Relaxed structures: F-43m InAs(110) on Fm-3m PbSe(110)

3 cells of InAs(110) on 3 of PbSe(110), with [1-1-2] along [1-1-2]; the film is strained by +0.9% and +0.9% in the plane and −0.6% along its normal. The learned potential PET-MAD placed the film on the substrate, for up to three pairs of terminations. DFT then relaxed up to 6 Å on each side of the interface, with the rest of the substrate held and the rest of the film rigid, and the same atoms of each slab alone.

The interface (33 As, 33 In, 33 Pb and 33 Se atoms), relaxed in r2SCAN+rVV10:
132
Lattice="4.3452 6.145 0 -8.6904 6.145 0 0 0 60.48" pbc="T T F"
Se -0.003 2.987 7.429
Se -4.348 9.132 7.429
Se -0.003 9.132 7.429
Pb 0.002 0.197 7.467
Pb -4.344 6.342 7.467
Pb 0.002 6.342 7.467
Pb -2.175 3.083 9.373
Pb 2.17 3.083 9.373
Se -6.516 6.138 9.397
Se -2.171 6.138 9.397
Se 2.174 6.138 9.397
Pb -2.175 9.228 9.373
Pb 0.001 0.026 11.78
Se 0.002 3.039 11.781
Pb -4.344 6.171 11.78
Pb 0.001 6.171 11.78
Se -4.343 9.184 11.781
Se 0.002 9.185 11.781
Pb -2.173 3.072 13.863
Pb 2.173 3.073 13.863
Se -6.518 6.145 13.863
Se -2.173 6.145 13.863
Se 2.173 6.145 13.863
Pb -2.173 9.217 13.863
Pb 0 0 16.035
Se -4.345 3.072 16.035
Se 0 3.072 16.035
Pb -4.345 6.145 16.035
Pb 0 6.145 16.035
Se -4.345 9.217 16.035
Pb -2.173 3.072 18.208
Pb 2.173 3.073 18.208
Se -6.518 6.145 18.208
Se -2.173 6.145 18.208
Se 2.173 6.145 18.208
Pb -2.173 9.217 18.208
Pb 0 0 20.381
Se -4.345 3.072 20.381
Se 0 3.072 20.381
Pb -4.345 6.145 20.381
Pb 0 6.145 20.381
Se -4.345 9.217 20.381
Pb -2.173 3.072 22.553
Pb 2.173 3.073 22.553
Se -6.518 6.145 22.553
Se -2.173 6.145 22.553
Se 2.173 6.145 22.553
Pb -2.173 9.217 22.553
Se -0.018 3.076 24.644
Pb -0.026 0.057 24.663
Pb -4.27 6.081 24.706
Pb 0.006 6.168 24.724
Se 0.02 9.196 24.747
Se -4.309 9.23 24.846
Pb 2.173 3.089 26.788
Se -6.424 6.124 26.798
Se 2.115 6.153 26.833
Se -2.219 6.149 26.946
Pb -2.117 9.168 26.995
Pb -2.108 3.136 27.228
Pb -4.291 12.191 28.796
Pb -4.381 6.204 28.858
Se -4.477 9.197 28.869
Se 0.117 3.142 29.335
Se -4.091 3.244 29.356
Pb 0.376 6.261 29.36
As -1.998 6.822 31.231
In 2.767 6.245 31.428
In -3.781 8.81 31.53
As -3.354 11.375 31.481
As -0.749 2.717 31.563
In -2.856 4.317 31.585
In 0.922 3.409 33.548
In -0.767 7.369 33.544
As -5.55 8.107 33.454
As -4.381 3.803 33.639
In -6.348 5.593 33.649
As 1.48 5.974 33.689
As -0.602 2.878 35.668
In -2.807 4.364 35.699
As -2.138 6.934 35.743
In -4.241 8.552 35.707
As -3.508 11.109 35.722
In 3.025 6.483 35.754
In 0.827 3.394 37.85
As -4.256 3.901 37.851
In -6.415 5.442 37.85
As 1.537 5.95 37.851
In -0.621 7.49 37.85
As -5.705 7.998 37.851
As -0.635 2.877 39.99
In -2.794 4.418 39.99
In 3 6.466 39.99
As -2.084 6.974 39.99
In -4.242 8.514 39.99
As -3.532 11.071 39.99
In 0.827 3.394 42.129
As -4.256 3.901 42.13
In -6.415 5.442 42.129
As 1.537 5.95 42.13
In -0.621 7.49 42.129
As -5.705 7.998 42.13
As -0.635 2.877 44.269
In -2.794 4.418 44.269
In 3 6.466 44.269
As -2.084 6.974 44.269
In -4.242 8.514 44.269
As -3.532 11.071 44.269
In 0.827 3.394 46.408
As -4.256 3.901 46.409
In -6.415 5.442 46.408
As 1.537 5.95 46.409
In -0.621 7.49 46.408
As -5.705 7.998 46.409
In -2.773 4.422 48.512
In 3.021 6.47 48.512
In -4.221 8.518 48.512
As -0.603 2.885 48.569
As -2.052 6.981 48.569
As -3.5 11.078 48.569
As -4.261 3.89 50.657
As 1.533 5.939 50.657
As -5.709 7.987 50.657
In 0.828 3.385 50.766
In -6.414 5.433 50.766
In -0.62 7.481 50.766
In -2.376 4.554 52.329
In 3.418 6.603 52.329
In -3.824 8.651 52.329
As -0.445 2.932 53.054
As -1.893 7.028 53.054
As -3.342 11.125 53.054

The strained slab of F-43m InAs(110) alone (33 As and 33 In atoms), relaxed in r2SCAN+rVV10:
66
Lattice="4.3452 6.145 0 -8.6904 6.145 0 0 0 35.84" pbc="T T F"
As -0.446 2.935 6.988
As -1.894 7.032 6.988
As -3.342 11.128 6.988
In -2.368 4.559 7.717
In 3.426 6.608 7.717
In -3.817 8.656 7.717
In 0.823 3.383 9.274
In -6.419 5.431 9.274
In -0.625 7.48 9.274
As -4.258 3.891 9.393
As 1.535 5.94 9.393
As -5.706 7.988 9.393
As -0.601 2.887 11.478
In -2.772 4.423 11.532
In 3.022 6.471 11.532
As -2.049 6.983 11.478
In -4.22 8.52 11.532
As -3.498 11.08 11.478
In 0.83 3.394 13.64
As -4.254 3.901 13.641
In -6.412 5.442 13.64
As 1.54 5.95 13.641
In -0.619 7.49 13.64
As -5.702 7.998 13.641
As -0.633 2.877 15.781
In -2.791 4.418 15.78
In 3.002 6.466 15.78
As -2.081 6.974 15.781
In -4.24 8.515 15.78
As -3.53 11.071 15.781
In 0.83 3.394 17.919
As -4.254 3.901 17.92
In -6.412 5.442 17.919
As 1.54 5.95 17.92
In -0.619 7.49 17.919
As -5.702 7.998 17.92
As -0.633 2.877 20.059
In -2.791 4.418 20.059
In 3.002 6.466 20.059
As -2.081 6.974 20.059
In -4.24 8.515 20.059
As -3.53 11.071 20.059
In 0.83 3.394 22.198
As -4.254 3.901 22.199
In -6.412 5.442 22.198
As 1.54 5.95 22.199
In -0.619 7.49 22.198
As -5.702 7.998 22.199
In -2.77 4.422 24.303
In 3.023 6.47 24.303
In -4.219 8.519 24.303
As -0.601 2.885 24.36
As -2.049 6.982 24.36
As -3.497 11.078 24.36
As -4.258 3.89 26.447
As 1.536 5.939 26.447
As -5.707 7.987 26.447
In 0.831 3.385 26.557
In -6.411 5.433 26.557
In -0.618 7.481 26.557
In -2.373 4.554 28.119
In 3.42 6.603 28.119
In -3.822 8.651 28.119
As -0.442 2.932 28.844
As -1.891 7.029 28.844
As -3.339 11.125 28.844
